Relaxed structures from a DFT study of an adlayer of EtCp on Ir(211)

They can include metastable forms and reference structures, such as a clean host or a free molecule. Learned potentials proposed many of the starting structures, and made any amorphous part.

A slab (C21H27Ir72), relaxed in rev-vdW-DF2 with the first 36 atoms held:
120
Lattice="10.5678 0 0 -2.1136 10.3543 0 0 0 27.5" pbc="T T F"
Ir 9.511 0.863 6
Ir 7.397 2.589 6
Ir 5.284 4.314 6
Ir 3.17 6.04 6
Ir 1.057 7.766 6
Ir -1.057 9.492 6
Ir 3.523 0 6.788
Ir 1.409 1.726 6.788
Ir -0.705 3.451 6.788
Ir 7.75 5.177 6.788
Ir 5.636 6.903 6.788
Ir 3.523 8.629 6.788
Ir 5.988 0.863 7.575
Ir 3.875 2.589 7.575
Ir 1.761 4.314 7.575
Ir -0.352 6.04 7.575
Ir 8.102 7.766 7.575
Ir 5.988 9.492 7.575
Ir 0 0 8.363
Ir 8.454 1.726 8.363
Ir 6.341 3.451 8.363
Ir 4.227 5.177 8.363
Ir 2.114 6.903 8.363
Ir 0 8.629 8.363
Ir 2.466 0.863 9.151
Ir 0.352 2.589 9.151
Ir 8.806 4.314 9.151
Ir 6.693 6.04 9.151
Ir 4.579 7.766 9.151
Ir 2.466 9.492 9.151
Ir 7.045 0 9.938
Ir 4.932 1.726 9.938
Ir 2.818 3.451 9.938
Ir 0.705 5.177 9.938
Ir -1.409 6.903 9.938
Ir 7.045 8.629 9.938
Ir 9.49 0.846 10.719
Ir 7.383 2.572 10.721
Ir 5.274 4.295 10.712
Ir 3.151 6.02 10.713
Ir 1.043 7.749 10.71
Ir -1.073 9.47 10.718
Ir 9.848 3.443 11.45
Ir 1.401 1.706 11.452
Ir 7.749 5.167 11.453
Ir 5.62 6.894 11.456
Ir 3.502 8.621 11.476
Ir 1.406 10.328 11.476
Ir 5.991 0.868 12.272
Ir 3.882 2.599 12.297
Ir 1.758 4.314 12.28
Ir -0.344 6.038 12.323
Ir 8.103 7.773 12.284
Ir 5.993 9.5 12.318
Ir -0.003 0.021 13.111
Ir 8.448 1.744 13.143
Ir 6.354 3.46 13.139
Ir 4.239 5.18 13.098
Ir 2.119 6.911 13.088
Ir 0.001 8.631 13.1
Ir 2.412 0.862 13.745
Ir 0.313 2.561 13.764
Ir 8.798 4.289 13.78
Ir 6.651 6.009 13.757
Ir 4.588 7.728 13.76
Ir 2.446 9.431 13.89
Ir 4.847 1.661 14.529
Ir 2.775 3.431 14.543
Ir 0.721 5.177 14.584
Ir 9.097 6.85 14.555
Ir 7.061 8.636 14.591
Ir 4.885 10.3 14.562
C 2.562 9.566 16.063
C 3.17 4.683 16.226
C 2.102 5.711 16.208
H 2.326 6.777 16.205
C 4.19 0.599 16.305
H 4.227 4.933 16.276
C 8.442 9.058 16.29
H -1.802 10.098 16.281
C -1.173 7.92 16.351
C 4.029 9.628 16.394
H 1.975 8.749 16.502
H 3.147 0.785 16.555
C 5.297 1.462 16.621
H -0.117 8.062 16.59
C 6.529 0.649 16.654
H -0.212 2.254 16.663
H 6.657 4.427 16.674
C 8.598 6.759 16.74
C 2.58 3.48 16.783
C 0.924 5.112 16.793
C 7.165 8.592 16.78
H 4.528 8.751 16.806
H 5.253 6.512 16.939
C 7.257 7.184 16.996
H 8.645 0.741 17.115
H 7.801 2.272 17.114
C 1.208 3.741 17.089
H 8.959 5.801 17.097
H 5.237 2.41 17.158
H 3.132 2.653 17.218
H 6.397 9.207 17.234
H 0.129 5.666 17.281
C 7.701 1.215 17.412
C 0.214 2.743 17.567
C 6.155 6.352 17.558
C 6.463 4.863 17.669
H 1.568 1.086 18.023
H -0.633 3.27 18.038
H 5.616 4.332 18.127
H 7.345 4.681 18.304
C 0.78 1.679 18.51
H 5.896 6.763 18.554
H -0.005 0.977 18.824
C 7.501 1.115 18.932
H 6.555 1.587 19.238
H 7.468 0.064 19.26
H 1.213 2.136 19.413
H 8.318 1.615 19.475

A slab (C21H27Ir72), relaxed in rev-vdW-DF2 with the first 36 atoms held:
120
Lattice="10.5678 0 0 -2.1136 10.3543 0 0 0 27.5" pbc="T T F"
Ir 9.511 0.863 6
Ir 7.397 2.589 6
Ir 5.284 4.314 6
Ir 3.17 6.04 6
Ir 1.057 7.766 6
Ir -1.057 9.492 6
Ir 3.523 0 6.788
Ir 1.409 1.726 6.788
Ir -0.705 3.451 6.788
Ir 7.75 5.177 6.788
Ir 5.636 6.903 6.788
Ir 3.523 8.629 6.788
Ir 5.988 0.863 7.575
Ir 3.875 2.589 7.575
Ir 1.761 4.314 7.575
Ir -0.352 6.04 7.575
Ir 8.102 7.766 7.575
Ir 5.988 9.492 7.575
Ir 0 0 8.363
Ir 8.454 1.726 8.363
Ir 6.341 3.451 8.363
Ir 4.227 5.177 8.363
Ir 2.114 6.903 8.363
Ir 0 8.629 8.363
Ir 2.466 0.863 9.151
Ir 0.352 2.589 9.151
Ir 8.806 4.314 9.151
Ir 6.693 6.04 9.151
Ir 4.579 7.766 9.151
Ir 2.466 9.492 9.151
Ir 7.045 0 9.938
Ir 4.932 1.726 9.938
Ir 2.818 3.451 9.938
Ir 0.705 5.177 9.938
Ir -1.409 6.903 9.938
Ir 7.045 8.629 9.938
Ir 9.492 0.841 10.71
Ir 7.381 2.568 10.711
Ir 5.265 4.293 10.71
Ir 3.154 6.019 10.711
Ir 1.038 7.744 10.71
Ir -1.073 9.471 10.711
Ir 1.401 1.712 11.459
Ir 9.853 3.441 11.451
Ir 7.742 5.164 11.459
Ir 5.626 6.893 11.451
Ir 3.514 8.615 11.459
Ir 1.399 10.344 11.451
Ir 5.991 0.872 12.279
Ir 3.891 2.587 12.334
Ir 1.764 4.323 12.279
Ir -0.336 6.039 12.334
Ir 8.104 7.775 12.279
Ir 6.004 9.49 12.334
Ir 0.002 0.015 13.098
Ir 8.456 1.743 13.107
Ir 6.343 3.466 13.098
Ir 4.229 5.194 13.107
Ir 2.115 6.917 13.098
Ir 0.001 8.646 13.107
Ir 0.314 2.563 13.746
Ir 6.655 6.014 13.746
Ir 2.428 9.466 13.746
Ir 2.454 0.848 13.767
Ir 8.794 4.299 13.767
Ir 4.567 7.75 13.767
Ir 2.761 3.436 14.55
Ir 9.101 6.887 14.55
Ir 4.874 10.339 14.55
Ir 4.885 1.7 14.65
Ir 0.657 5.151 14.65
Ir 6.998 8.603 14.65
H 6.777 3.317 16.226
H 2.549 6.768 16.227
H -1.677 10.219 16.226
C 6.367 2.311 16.301
C 2.139 5.762 16.302
C 8.481 9.213 16.301
C 7.205 1.092 16.357
C 2.977 4.543 16.357
C -1.249 7.994 16.358
H 10.069 2.265 16.518
H 5.842 5.716 16.519
H 1.615 9.168 16.52
C 2.064 3.432 16.577
C 8.404 6.884 16.577
C 4.178 10.336 16.577
C 4.922 0.562 16.663
H 8.246 1.144 16.675
C 0.695 4.013 16.662
H 4.019 4.595 16.675
C 7.035 7.465 16.662
H -0.208 8.045 16.676
H 2.811 0.279 16.843
C 5.041 1.992 16.756
H 9.151 3.73 16.842
C 0.813 5.443 16.756
H 4.923 7.182 16.839
C 7.154 8.895 16.756
H 2.297 2.51 17.114
C -0.485 3.202 17.105
H 8.637 5.961 17.114
C 5.855 6.654 17.104
H 4.411 9.414 17.115
C 1.629 10.105 17.106
H 4.33 2.67 17.219
H 0.102 6.121 17.219
H 6.444 9.574 17.219
C -0.448 2.887 18.607
C 5.89 6.343 18.607
C 1.666 9.792 18.608
H 0.456 2.319 18.875
H 9.245 2.287 18.899
H 5.014 5.742 18.899
H 6.794 5.775 18.878
H 0.791 9.192 18.901
H 2.57 9.224 18.877
H 3.774 0.362 19.206
H -0.453 3.811 19.205
H 5.883 7.268 19.204

A slab (C21H27Ir72), relaxed in rev-vdW-DF2 with the first 36 atoms held:
120
Lattice="10.5678 0 0 -2.1136 10.3543 0 0 0 27.5" pbc="T T F"
Ir 9.511 0.863 6
Ir 7.397 2.589 6
Ir 5.284 4.314 6
Ir 3.17 6.04 6
Ir 1.057 7.766 6
Ir -1.057 9.492 6
Ir 3.523 0 6.788
Ir 1.409 1.726 6.788
Ir -0.705 3.451 6.788
Ir 7.75 5.177 6.788
Ir 5.636 6.903 6.788
Ir 3.523 8.629 6.788
Ir 5.988 0.863 7.575
Ir 3.875 2.589 7.575
Ir 1.761 4.314 7.575
Ir -0.352 6.04 7.575
Ir 8.102 7.766 7.575
Ir 5.988 9.492 7.575
Ir 0 0 8.363
Ir 8.454 1.726 8.363
Ir 6.341 3.451 8.363
Ir 4.227 5.177 8.363
Ir 2.114 6.903 8.363
Ir 0 8.629 8.363
Ir 2.466 0.863 9.151
Ir 0.352 2.589 9.151
Ir 8.806 4.314 9.151
Ir 6.693 6.04 9.151
Ir 4.579 7.766 9.151
Ir 2.466 9.492 9.151
Ir 7.045 0 9.938
Ir 4.932 1.726 9.938
Ir 2.818 3.451 9.938
Ir 0.705 5.177 9.938
Ir -1.409 6.903 9.938
Ir 7.045 8.629 9.938
Ir 9.492 0.846 10.717
Ir 7.382 2.57 10.721
Ir 5.27 4.29 10.719
Ir 3.153 6.023 10.718
Ir 1.044 7.751 10.708
Ir -1.072 9.469 10.716
Ir 9.853 3.445 11.449
Ir 7.746 5.162 11.449
Ir 1.402 1.71 11.451
Ir 5.618 6.893 11.456
Ir 3.503 8.625 11.474
Ir 1.407 10.334 11.479
Ir 5.992 0.866 12.278
Ir 3.87 2.607 12.328
Ir 1.767 4.319 12.275
Ir -0.352 6.046 12.318
Ir 8.106 7.763 12.279
Ir 5.994 9.501 12.309
Ir 0.002 0.008 13.106
Ir 8.457 1.739 13.14
Ir 6.356 3.452 13.141
Ir 4.245 5.178 13.105
Ir 2.122 6.909 13.096
Ir 0.008 8.632 13.092
Ir 2.426 0.861 13.75
Ir 0.322 2.547 13.742
Ir 8.786 4.294 13.775
Ir 6.669 5.997 13.756
Ir 4.587 7.724 13.756
Ir 2.438 9.44 13.899
Ir 4.877 1.662 14.547
Ir 0.684 5.13 14.543
Ir 2.789 3.427 14.643
Ir 9.148 6.882 14.572
Ir 7.05 8.581 14.554
Ir 4.899 10.278 14.56
C 2.568 9.588 16.074
C 3.038 5.009 16.315
H 3.942 5.611 16.251
C -1.113 8.222 16.265
H -0.111 8.646 16.302
C 8.236 9.066 16.28
C 4.324 0.659 16.357
C 1.678 5.59 16.368
C 4.035 9.521 16.368
H 8.285 10.143 16.411
H 6.216 5.455 16.507
H 1.938 8.803 16.514
C 5.522 1.414 16.62
C 0.779 4.468 16.573
C 6.672 0.486 16.664
H 3.338 0.929 16.724
H 1.523 1.095 16.711
H -0.029 1.912 16.678
C 1.61 3.245 16.666
H 1.505 6.618 16.694
C 7.147 8.215 16.721
H 4.471 8.582 16.707
C 2.991 3.639 16.757
C 9.087 6.923 16.789
H 8.191 4.092 16.991
C 7.677 6.898 16.979
C 0.983 1.962 17.119
H 5.573 2.374 17.136
H -0.183 4.483 17.083
H 8.176 1.87 17.24
H 3.798 3.079 17.219
H -0.794 6.201 17.213
H 6.238 8.551 17.212
H 8.705 0.2 17.325
C 6.841 5.736 17.384
C 7.853 0.856 17.522
C 7.626 4.513 17.84
H 6.95 3.733 18.215
H 6.127 6.067 18.162
C 0.898 1.865 18.649
H 8.33 4.759 18.651
H 0.405 0.928 18.95
C 7.513 0.804 19.02
H 1.901 1.883 19.102
H 0.323 2.704 19.07
H 6.662 1.458 19.266
H 5.129 10.135 19.324
H 8.373 1.124 19.627

A slab (C21H27Ir72), relaxed in rev-vdW-DF2 with the first 36 atoms held:
120
Lattice="10.5678 0 0 -2.1136 10.3543 0 0 0 27.5" pbc="T T F"
Ir 9.511 0.863 6
Ir 7.397 2.589 6
Ir 5.284 4.314 6
Ir 3.17 6.04 6
Ir 1.057 7.766 6
Ir -1.057 9.492 6
Ir 3.523 0 6.788
Ir 1.409 1.726 6.788
Ir -0.705 3.451 6.788
Ir 7.75 5.177 6.788
Ir 5.636 6.903 6.788
Ir 3.523 8.629 6.788
Ir 5.988 0.863 7.575
Ir 3.875 2.589 7.575
Ir 1.761 4.314 7.575
Ir -0.352 6.04 7.575
Ir 8.102 7.766 7.575
Ir 5.988 9.492 7.575
Ir 0 0 8.363
Ir 8.454 1.726 8.363
Ir 6.341 3.451 8.363
Ir 4.227 5.177 8.363
Ir 2.114 6.903 8.363
Ir 0 8.629 8.363
Ir 2.466 0.863 9.151
Ir 0.352 2.589 9.151
Ir 8.806 4.314 9.151
Ir 6.693 6.04 9.151
Ir 4.579 7.766 9.151
Ir 2.466 9.492 9.151
Ir 7.045 0 9.938
Ir 4.932 1.726 9.938
Ir 2.818 3.451 9.938
Ir 0.705 5.177 9.938
Ir -1.409 6.903 9.938
Ir 7.045 8.629 9.938
Ir 9.495 0.85 10.717
Ir 7.384 2.571 10.729
Ir 5.269 4.294 10.724
Ir 3.157 6.021 10.723
Ir 1.049 7.75 10.71
Ir -1.072 9.474 10.718
Ir 7.747 5.162 11.45
Ir 1.391 1.716 11.474
Ir 9.863 3.431 11.474
Ir 5.623 6.899 11.451
Ir 3.509 8.622 11.469
Ir 1.405 10.336 11.476
Ir 5.988 0.872 12.278
Ir 3.875 2.603 12.31
Ir 1.763 4.314 12.271
Ir -0.352 6.051 12.3
Ir 8.101 7.77 12.281
Ir 5.991 9.501 12.314
Ir 10.563 0.015 13.093
Ir 8.452 1.739 13.131
Ir 4.234 5.181 13.141
Ir 2.125 6.896 13.114
Ir 0.013 8.626 13.087
Ir 6.337 3.452 13.152
Ir 2.428 0.835 13.736
Ir 8.756 4.314 13.751
Ir 6.658 6.002 13.761
Ir 4.592 7.717 13.758
Ir 0.328 2.534 13.916
Ir 2.457 9.413 13.868
Ir 0.627 5.13 14.522
Ir 4.847 1.629 14.557
Ir 2.78 3.408 14.561
Ir 9.132 6.901 14.559
Ir 7.065 8.627 14.57
Ir 4.894 10.29 14.559
C 2.625 9.438 16.034
C 0.484 2.746 16.101
C -1.07 8.193 16.243
C 8.378 9.168 16.228
C 4.227 0.45 16.304
C -0.002 4.138 16.325
H -0.028 8.503 16.316
H -2.021 10.243 16.263
C 1.95 2.827 16.424
H 2.065 8.578 16.426
C 4.083 9.522 16.37
H 3.182 0.577 16.568
H -0.104 1.935 16.55
C 2.331 4.202 16.642
H 9.528 4.321 16.587
C 1.108 5.018 16.61
C 6.558 0.54 16.672
C 5.307 1.334 16.653
H 4.599 8.637 16.741
H 7.42 4.265 16.826
H 5.779 6.08 16.848
C 8.97 6.956 16.791
C 7.218 8.486 16.76
H 2.456 2.019 16.944
H 4.436 4.162 17.033
H 8.665 0.567 17.147
H 3.689 5.755 17.112
H 1.058 5.982 17.121
C 7.582 7.129 17.052
H 7.872 2.127 17.168
H 5.207 2.251 17.236
H -1.01 6.158 17.231
H 6.372 8.96 17.244
C 7.738 1.07 17.446
C 3.54 4.695 17.38
C 6.614 6.126 17.571
C 7.163 4.724 17.794
H 6.413 4.084 18.28
H 8.057 4.727 18.439
H 6.171 6.528 18.504
C 3.382 4.553 18.902
C 7.541 0.948 18.964
H 3.272 3.495 19.187
H 6.627 1.468 19.291
H 2.492 5.091 19.261
H 5.336 10.248 19.267
H 4.258 4.958 19.431
H 8.393 1.385 19.506

A slab (C28H36Ir72), relaxed in rev-vdW-DF2 with the first 36 atoms held:
136
Lattice="10.5678 0 0 -2.1136 10.3543 0 0 0 27.5" pbc="T T F"
Ir 9.511 0.863 6
Ir 7.397 2.589 6
Ir 5.284 4.314 6
Ir 3.17 6.04 6
Ir 1.057 7.766 6
Ir -1.057 9.492 6
Ir 3.523 0 6.788
Ir 1.409 1.726 6.788
Ir -0.705 3.451 6.788
Ir 7.75 5.177 6.788
Ir 5.636 6.903 6.788
Ir 3.523 8.629 6.788
Ir 5.988 0.863 7.575
Ir 3.875 2.589 7.575
Ir 1.761 4.314 7.575
Ir -0.352 6.04 7.575
Ir 8.102 7.766 7.575
Ir 5.988 9.492 7.575
Ir 0 0 8.363
Ir 8.454 1.726 8.363
Ir 6.341 3.451 8.363
Ir 4.227 5.177 8.363
Ir 2.114 6.903 8.363
Ir 0 8.629 8.363
Ir 2.466 0.863 9.151
Ir 0.352 2.589 9.151
Ir 8.806 4.314 9.151
Ir 6.693 6.04 9.151
Ir 4.579 7.766 9.151
Ir 2.466 9.492 9.151
Ir 7.045 0 9.938
Ir 4.932 1.726 9.938
Ir 2.818 3.451 9.938
Ir 0.705 5.177 9.938
Ir -1.409 6.903 9.938
Ir 7.045 8.629 9.938
Ir 9.479 0.851 10.726
Ir 7.396 2.564 10.727
Ir 5.273 4.29 10.7
Ir 3.154 6.035 10.693
Ir 1.052 7.753 10.69
Ir -1.077 9.472 10.702
Ir 5.622 6.893 11.446
Ir 1.382 1.718 11.472
Ir 9.858 3.441 11.477
Ir 7.744 5.151 11.453
Ir 3.506 8.623 11.474
Ir 1.406 10.338 11.454
Ir 6.006 0.871 12.309
Ir 3.872 2.594 12.299
Ir 1.762 4.323 12.315
Ir -0.351 6.047 12.308
Ir 8.091 7.774 12.296
Ir 5.985 9.517 12.357
Ir 4.247 5.187 13.038
Ir 6.335 3.445 13.092
Ir 2.097 6.899 13.072
Ir -0.001 8.625 13.056
Ir 8.452 10.344 13.058
Ir 8.436 1.745 13.319
Ir 2.432 0.836 13.722
Ir 6.658 6.012 13.742
Ir 4.597 7.71 13.744
Ir 0.428 2.527 13.849
Ir 8.773 4.368 13.785
Ir 2.369 9.459 13.817
Ir 4.835 1.652 14.577
Ir 2.963 3.566 14.621
Ir 0.67 5.124 14.643
Ir -1.405 6.92 14.581
Ir 6.986 8.534 14.645
Ir 4.783 10.173 14.664
C 8.702 2.135 15.443
H 4.016 5.898 15.509
C 10.104 1.76 15.678
C 8.613 3.615 15.741
H -0.151 0.739 15.806
C 3.241 5.249 15.937
C 2.155 9.537 15.933
H 7.946 1.531 15.96
H 6.556 3.334 16.121
C 0.263 2.869 16.163
C -0.584 4.054 16.206
H 7.018 5.001 16.243
H 1.841 6.919 16.241
H -0.781 9.955 16.25
C 4.019 0.618 16.281
H 1.417 8.804 16.266
C 3.575 9.308 16.302
C 1.945 5.836 16.354
C -1.406 9.079 16.418
C 7.354 3.989 16.512
C -0.907 7.748 16.524
H 3.038 0.983 16.591
C 8.521 6.873 16.635
H 3.899 8.303 16.565
C 7.739 9.082 16.605
C 5.253 1.216 16.71
H 1.229 2.804 16.655
C 7.289 7.703 16.718
C 6.282 0.156 16.822
C 3.526 4.144 16.8
H 0.11 7.494 16.802
H 4.533 3.755 16.928
H 7.199 9.953 16.956
H -0.518 4.702 17.076
H 8.573 5.913 17.128
H 5.308 2.1 17.342
H 5.873 6.188 17.274
H 5.266 7.813 17.458
C 6.163 7.203 17.586
C 1.678 5.212 17.654
C 2.548 4.18 17.891
C 7.207 0.161 18.015
H 7.927 0.995 17.974
C 7.472 3.844 18.032
H 5.685 9.598 18.026
H 7.75 2.822 18.324
H 0.858 5.485 18.323
H 6.518 4.089 18.526
H 8.235 4.51 18.464
H 2.561 2.206 18.724
C 2.541 3.256 19.072
C 6.55 7.2 19.074
C 6.417 0.23 19.331
H 7.448 6.594 19.258
H 5.845 1.164 19.421
H 6.763 8.22 19.43
H 3.592 9.746 19.397
H 4.686 3.336 19.495
H 1.598 3.383 19.629
H 5.732 6.789 19.686
C 3.73 3.483 20.018
H 7.099 0.167 20.193
H 3.721 4.511 20.412
H 3.701 2.785 20.867

A slab (C28H36Ir72), relaxed in rev-vdW-DF2 with the first 36 atoms held:
136
Lattice="10.5678 0 0 -2.1136 10.3543 0 0 0 27.5" pbc="T T F"
Ir 9.511 0.863 6
Ir 7.397 2.589 6
Ir 5.284 4.314 6
Ir 3.17 6.04 6
Ir 1.057 7.766 6
Ir -1.057 9.492 6
Ir 3.523 0 6.788
Ir 1.409 1.726 6.788
Ir -0.705 3.451 6.788
Ir 7.75 5.177 6.788
Ir 5.636 6.903 6.788
Ir 3.523 8.629 6.788
Ir 5.988 0.863 7.575
Ir 3.875 2.589 7.575
Ir 1.761 4.314 7.575
Ir -0.352 6.04 7.575
Ir 8.102 7.766 7.575
Ir 5.988 9.492 7.575
Ir 0 0 8.363
Ir 8.454 1.726 8.363
Ir 6.341 3.451 8.363
Ir 4.227 5.177 8.363
Ir 2.114 6.903 8.363
Ir 0 8.629 8.363
Ir 2.466 0.863 9.151
Ir 0.352 2.589 9.151
Ir 8.806 4.314 9.151
Ir 6.693 6.04 9.151
Ir 4.579 7.766 9.151
Ir 2.466 9.492 9.151
Ir 7.045 0 9.938
Ir 4.932 1.726 9.938
Ir 2.818 3.451 9.938
Ir 0.705 5.177 9.938
Ir -1.409 6.903 9.938
Ir 7.045 8.629 9.938
Ir 9.479 0.851 10.727
Ir 7.396 2.564 10.727
Ir 5.273 4.29 10.7
Ir 3.154 6.035 10.693
Ir 1.052 7.753 10.69
Ir -1.077 9.472 10.702
Ir 5.622 6.893 11.446
Ir 1.382 1.719 11.472
Ir 9.858 3.441 11.477
Ir 7.745 5.151 11.453
Ir 3.506 8.622 11.474
Ir 1.406 10.338 11.454
Ir 6.006 0.871 12.309
Ir 3.872 2.594 12.299
Ir 1.762 4.323 12.315
Ir -0.351 6.047 12.308
Ir 8.091 7.774 12.296
Ir 5.985 9.517 12.357
Ir 4.247 5.187 13.038
Ir 6.335 3.445 13.091
Ir 2.096 6.898 13.073
Ir -0.001 8.625 13.056
Ir 8.452 10.344 13.058
Ir 8.436 1.745 13.319
Ir 2.432 0.836 13.722
Ir 6.658 6.013 13.742
Ir 4.597 7.71 13.744
Ir 0.428 2.527 13.849
Ir 8.773 4.368 13.785
Ir 2.369 9.459 13.817
Ir 4.835 1.652 14.576
Ir 2.963 3.566 14.621
Ir 0.67 5.124 14.644
Ir -1.404 6.921 14.581
Ir 6.986 8.534 14.645
Ir 4.783 10.173 14.664
C 8.702 2.135 15.443
H 4.014 5.899 15.509
C 10.104 1.76 15.677
C 8.612 3.616 15.741
H -0.151 0.74 15.807
C 3.241 5.249 15.938
C 2.156 9.536 15.933
H 7.946 1.531 15.961
H 6.556 3.336 16.121
C 0.262 2.87 16.163
C -0.584 4.055 16.206
H 7.018 5.002 16.243
H 1.839 6.917 16.246
C 4.02 0.616 16.281
H 1.418 8.803 16.267
C 3.576 9.307 16.302
H -0.78 9.956 16.254
C 1.945 5.834 16.356
C -1.405 9.079 16.42
C 7.354 3.99 16.512
C -0.907 7.749 16.524
H 3.039 0.982 16.591
C 8.521 6.873 16.634
H 3.901 8.303 16.565
C 7.739 9.082 16.605
C 5.253 1.216 16.709
H 1.229 2.806 16.655
C 7.288 7.704 16.718
C 6.283 0.156 16.821
C 3.528 4.143 16.799
H 0.111 7.493 16.802
H 4.535 3.753 16.925
H 7.199 9.954 16.956
H -0.518 4.705 17.075
H 8.573 5.914 17.128
H 5.308 2.099 17.342
H 5.873 6.189 17.278
H 5.267 7.816 17.462
C 6.164 7.205 17.588
C 1.679 5.207 17.655
C 2.551 4.176 17.891
C 7.207 0.162 18.015
H 7.925 0.997 17.976
C 7.474 3.845 18.032
H 5.686 9.6 18.025
H 7.75 2.822 18.323
H 0.859 5.478 18.325
H 6.522 4.092 18.528
H 8.24 4.51 18.462
H 2.586 2.202 18.723
C 2.549 3.252 19.071
C 6.555 7.203 19.075
C 6.415 0.226 19.33
H 7.453 6.595 19.257
H 5.836 1.156 19.419
H 6.772 8.224 19.428
H 3.594 9.738 19.395
H 4.69 3.366 19.507
H 1.601 3.365 19.622
H 5.738 6.796 19.691
C 3.728 3.496 20.024
H 7.096 0.166 20.193
H 3.7 4.522 20.42
H 3.705 2.796 20.872

A slab (C28H36Ir72), relaxed in rev-vdW-DF2 with the first 36 atoms held:
136
Lattice="10.5678 0 0 -2.1136 10.3543 0 0 0 27.5" pbc="T T F"
Ir 9.511 0.863 6
Ir 7.397 2.589 6
Ir 5.284 4.314 6
Ir 3.17 6.04 6
Ir 1.057 7.766 6
Ir -1.057 9.492 6
Ir 3.523 0 6.788
Ir 1.409 1.726 6.788
Ir -0.705 3.451 6.788
Ir 7.75 5.177 6.788
Ir 5.636 6.903 6.788
Ir 3.523 8.629 6.788
Ir 5.988 0.863 7.575
Ir 3.875 2.589 7.575
Ir 1.761 4.314 7.575
Ir -0.352 6.04 7.575
Ir 8.102 7.766 7.575
Ir 5.988 9.492 7.575
Ir 0 0 8.363
Ir 8.454 1.726 8.363
Ir 6.341 3.451 8.363
Ir 4.227 5.177 8.363
Ir 2.114 6.903 8.363
Ir 0 8.629 8.363
Ir 2.466 0.863 9.151
Ir 0.352 2.589 9.151
Ir 8.806 4.314 9.151
Ir 6.693 6.04 9.151
Ir 4.579 7.766 9.151
Ir 2.466 9.492 9.151
Ir 7.045 0 9.938
Ir 4.932 1.726 9.938
Ir 2.818 3.451 9.938
Ir 0.705 5.177 9.938
Ir -1.409 6.903 9.938
Ir 7.045 8.629 9.938
Ir 9.479 0.851 10.727
Ir 7.396 2.564 10.727
Ir 5.273 4.29 10.7
Ir 3.154 6.035 10.693
Ir 1.052 7.753 10.69
Ir -1.077 9.472 10.702
Ir 5.622 6.893 11.446
Ir 1.382 1.718 11.472
Ir 9.858 3.441 11.477
Ir 7.744 5.151 11.453
Ir 3.506 8.623 11.474
Ir 1.406 10.338 11.454
Ir 6.006 0.871 12.309
Ir 3.872 2.594 12.299
Ir 1.762 4.324 12.315
Ir -0.351 6.047 12.309
Ir 8.091 7.774 12.296
Ir 5.985 9.517 12.357
Ir 4.247 5.187 13.037
Ir 6.335 3.445 13.092
Ir 2.097 6.899 13.072
Ir -0.001 8.625 13.056
Ir 8.452 10.344 13.058
Ir 8.436 1.745 13.319
Ir 2.432 0.836 13.722
Ir 6.658 6.013 13.742
Ir 4.597 7.71 13.744
Ir 0.428 2.527 13.849
Ir 8.773 4.368 13.786
Ir 2.369 9.459 13.817
Ir 4.835 1.652 14.577
Ir 2.963 3.567 14.621
Ir 0.67 5.124 14.643
Ir -1.405 6.92 14.581
Ir 6.986 8.534 14.645
Ir 4.783 10.173 14.664
C 8.703 2.135 15.444
H 4.015 5.9 15.508
C 10.104 1.759 15.678
C 8.614 3.615 15.741
H 10.416 0.738 15.806
C 3.241 5.25 15.937
C 2.154 9.537 15.933
H 7.946 1.531 15.96
H 6.558 3.335 16.123
C 0.264 2.868 16.163
C -0.582 4.054 16.206
H 7.02 5.001 16.244
H 1.84 6.919 16.241
C 4.018 0.618 16.281
H 1.416 8.804 16.265
C 3.574 9.308 16.302
H -0.782 9.955 16.251
C 1.944 5.837 16.354
C -1.407 9.079 16.419
C 7.356 3.99 16.513
C -0.908 7.748 16.524
H 3.037 0.983 16.591
C 8.52 6.872 16.635
H 3.898 8.303 16.566
C 7.737 9.081 16.605
C 5.252 1.216 16.71
H 1.23 2.803 16.655
C 7.288 7.703 16.718
C 6.281 0.156 16.822
C 3.528 4.146 16.801
H 0.11 7.494 16.803
H 4.535 3.757 16.927
H 7.197 9.952 16.957
H -0.516 4.702 17.076
H 8.574 5.913 17.129
H 5.306 2.1 17.343
H 5.871 6.187 17.273
H 5.265 7.812 17.458
C 6.161 7.202 17.586
C 1.679 5.213 17.654
C 2.552 4.183 17.893
C 7.206 0.161 18.016
H 7.927 0.993 17.975
C 7.475 3.845 18.034
H 5.681 9.596 18.028
H 7.749 2.822 18.325
H 0.86 5.486 18.324
H 6.523 4.094 18.528
H 8.242 4.508 18.463
H 2.595 2.215 18.738
C 2.553 3.266 19.079
C 6.548 7.198 19.074
C 6.415 0.231 19.332
H 7.446 6.591 19.259
H 5.846 1.168 19.422
H 6.761 8.218 19.431
H 3.586 9.751 19.397
H 4.692 3.391 19.519
H 1.604 3.379 19.629
H 5.729 6.787 19.685
C 3.729 3.523 20.033
H 7.096 0.165 20.194
H 3.697 4.553 20.418
H 3.707 2.832 20.888
